Relaxed structures: Y3Au2Al3

The amount of Pt in Y3Au2Al3 was varied, by putting it in place of one Au atom in cells of 24 and 16 atoms. In each cell the atoms and the lattice relaxed.

Y3Au2Al3 (P-62m), relaxed in PBEsol (VASP):
{"group": "P-62m", "cell": {"a": 7.289, "c": 3.794}, "sites": [["Al", "3g", 0, 0.7682, 0.5], ["Au", "2d", "1/3", "2/3", 0.5], ["Y", "3f", 0, 0.3983, 0]]}

Y3Au2Al3 (P-62m), relaxed in revTPSS (VASP):
{"group": "P-62m", "cell": {"a": 7.311, "c": 3.811}, "sites": [["Al", "3g", 0, 0.768, 0.5], ["Au", "2d", "1/3", "2/3", 0.5], ["Y", "3f", 0, 0.3969, 0]]}

Y3Au2Al3 (P-62m), relaxed in r2SCAN-L (VASP):
{"group": "P-62m", "cell": {"a": 7.325, "c": 3.849}, "sites": [["Al", "3g", 0, 0.7718, 0.5], ["Au", "2d", "1/3", "2/3", 0.5], ["Y", "3f", 0, 0.3961, 0]]}

Pt substituting for Au in Y3Au2Al3 (P-62m), 16.7% Pt, relaxed in r2SCAN (VASP):
{"group": "R3", "cell": {"a": 12.55, "c": 11.759}, "sites": [["Al", "9b", 0.076, 0.8198, 0.1686], ["Al", "9b", 0.0762, 0.59, 0.501], ["Al", "9b", 0.0773, 0.8221, 0.4972], ["Au", "3a", 0, 0, 0.1648], ["Au", "3a", 0, 0, 0.8358], ["Au", "9b", 0.0009, 0.3358, 0.5], ["Pt", "3a", 0, 0, 0.4992], ["Y", "9b", 0.1974, 0.0678, 0.6627], ["Y", "9b", 0.198, 0.0665, 0.3371], ["Y", "9b", 0.2011, 0.464, 0.6669]]}

Pt substituting for Au in Y3Au2Al3 (P-62m), 16.7% Pt, relaxed in PBEsol (VASP):
{"group": "R3", "cell": {"a": 12.476, "c": 11.581}, "sites": [["Al", "9b", 0.0768, 0.5895, 0.1682], ["Al", "9b", 0.0769, 0.821, 0.8348], ["Al", "9b", 0.078, 0.8232, 0.1639], ["Au", "3a", 0, 0, 0.5029], ["Au", "3a", 0, 0, 0.831], ["Au", "9b", 0.0008, 0.3354, 0.1666], ["Pt", "3a", 0, 0, 0.1659], ["Y", "9b", 0.1972, 0.0678, 0.3297], ["Y", "9b", 0.1977, 0.0666, 0.0034], ["Y", "9b", 0.2008, 0.4638, 0.3336]]}

Pt substituting for Au in Y3Au2Al3 (P-62m), 16.7% Pt, relaxed in r2SCAN-L (VASP):
{"group": "R3", "cell": {"a": 12.554, "c": 11.713}, "sites": [["Al", "9b", 0.0749, 0.591, 0.5008], ["Al", "9b", 0.075, 0.8176, 0.1681], ["Al", "9b", 0.0767, 0.8212, 0.4979], ["Au", "3a", 0, 0, 0.1644], ["Au", "3a", 0, 0, 0.8356], ["Au", "9b", 0.0006, 0.3356, 0.5], ["Pt", "3a", 0, 0, 0.4997], ["Y", "9b", 0.1983, 0.0676, 0.337], ["Y", "9b", 0.1983, 0.0691, 0.663], ["Y", "9b", 0.2016, 0.4635, 0.6666]]}

Pt substituting for Au in Y3Au2Al3 (P-62m), 25% Pt, relaxed in r2SCAN (VASP):
{"group": "P-6", "cell": {"a": 7.154, "c": 8.019}, "sites": [["Al", "3j", 0.4314, 0.3293, 0], ["Al", "3k", 0.4376, 0.3352, 0.5], ["Au", "1b", 0, 0, 0.5], ["Au", "1c", "1/3", "2/3", 0], ["Au", "1d", "1/3", "2/3", 0.5], ["Pt", "1a", 0, 0, 0], ["Y", "6l", 0.0613, 0.3293, 0.2455]]}

Pt substituting for Au in Y3Au2Al3 (P-62m), 25% Pt, relaxed in PBEsol (VASP):
{"group": "P-6", "cell": {"a": 7.133, "c": 7.852}, "sites": [["Al", "3j", 0.4304, 0.3302, 0], ["Al", "3k", 0.4361, 0.3355, 0.5], ["Au", "1b", 0, 0, 0.5], ["Au", "1c", "1/3", "2/3", 0], ["Au", "1d", "1/3", "2/3", 0.5], ["Pt", "1a", 0, 0, 0], ["Y", "6l", 0.0619, 0.3289, 0.2455]]}

Pt substituting for Au in Y3Au2Al3 (P-62m), 25% Pt, relaxed in revTPSS (VASP):
{"group": "P-6", "cell": {"a": 7.126, "c": 7.95}, "sites": [["Al", "3j", 0.4303, 0.3298, 0], ["Al", "3k", 0.4366, 0.3353, 0.5], ["Au", "1b", 0, 0, 0.5], ["Au", "1c", "1/3", "2/3", 0], ["Au", "1d", "1/3", "2/3", 0.5], ["Pt", "1a", 0, 0, 0], ["Y", "6l", 0.0599, 0.3292, 0.2457]]}

Pt substituting for Au in Y3Au2Al3 (P-62m), 25% Pt, relaxed in r2SCAN-L (VASP):
{"group": "P-6", "cell": {"a": 7.147, "c": 8.011}, "sites": [["Al", "3j", 0.4341, 0.3294, 0], ["Al", "3k", 0.4401, 0.335, 0.5], ["Au", "1b", 0, 0, 0.5], ["Au", "1c", "1/3", "2/3", 0], ["Au", "1d", "1/3", "2/3", 0.5], ["Pt", "1a", 0, 0, 0], ["Y", "6l", 0.0595, 0.3292, 0.2454]]}
